Relaxed crystal structures

Cu2Be3Se4 (P-4m2), relaxed in r2SCAN:
{"group": "P-4m2", "cell": {"a": 3.722, "c": 10.92}, "sites": [["Cu", "1a", 0, 0, 0], ["Cu", "1b", 0.5, 0.5, 0], ["Be", "2f", 0.5, 0.5, 0.2681], ["Be", "1d", 0, 0, 0.5], ["Se", "2g", 0, 0.5, 0.1515], ["Se", "2g", 0, 0.5, 0.6165]]}

Cu3BSe3 (R3), relaxed in r2SCAN:
{"group": "R3", "cell": {"a": 10.529, "c": 4.142}, "sites": [["B", "3a", 0, 0, 0], ["Se", "9b", 0.2156, 0.1007, 0.0184], ["Cu", "9b", 0.3295, 0.2186, 0.5209]]}

Cu2Be3Se4 (C2), relaxed in r2SCAN:
{"group": "C2", "cell": {"a": 5.434, "b": 5.097, "c": 11.273, "beta": 95.36}, "sites": [["Cu", "4c", 0.2016, 0, 0.4633], ["Be", "2a", 0, 0.9228, 0], ["Be", "4c", 0.0463, 0.4254, 0.2272], ["Se", "4c", 0.1792, 0.1677, 0.6607], ["Se", "4c", 0.228, 0.6729, 0.8864]]}

CuB3Se5 (P1), relaxed in r2SCAN:
{"group": "P1", "cell": {"a": 6.169, "b": 5.958, "c": 5.026, "alpha": 65.02, "beta": 66.55, "gamma": 78.02}, "sites": [["Cu", "1a", 0.2, 0.6, 0.6], ["B", "1a", 0.4134, 0.1983, 0.1985], ["B", "1a", 0.6091, 0.8069, 0.8276], ["B", "1a", 0.8068, 0.3953, 0.3945], ["Se", "1a", 0.3177, 0.933, 0.1146], ["Se", "1a", 0.5284, 0.5015, 0.7652], ["Se", "1a", 0.7023, 0.0956, 0.3694], ["Se", "1a", 0.8836, 0.7024, 0.9906], ["Se", "1a", 0.1051, 0.2768, 0.5223]]}

Cu5BSe4 (I-42m), relaxed in r2SCAN:
{"group": "I-42m", "cell": {"a": 5.419, "c": 11.259}, "sites": [["B", "2a", 0, 0, 0], ["Cu", "2b", 0, 0, 0.5], ["Cu", "4d", 0, 0.5, 0.25], ["Cu", "4e", 0, 0, 0.2744], ["Se", "8i", 0.2191, 0.2191, 0.1113]]}

CuB5Se4 (I-4), relaxed in r2SCAN:
{"group": "I-4", "cell": {"a": 7.561, "c": 4.822}, "sites": [["Cu", "2a", 0, 0, 0], ["B", "2c", 0, 0.5, 0.25], ["B", "8g", 0.4118, 0.1671, 0.9672], ["Se", "8g", 0.2182, 0.1101, 0.278]]}
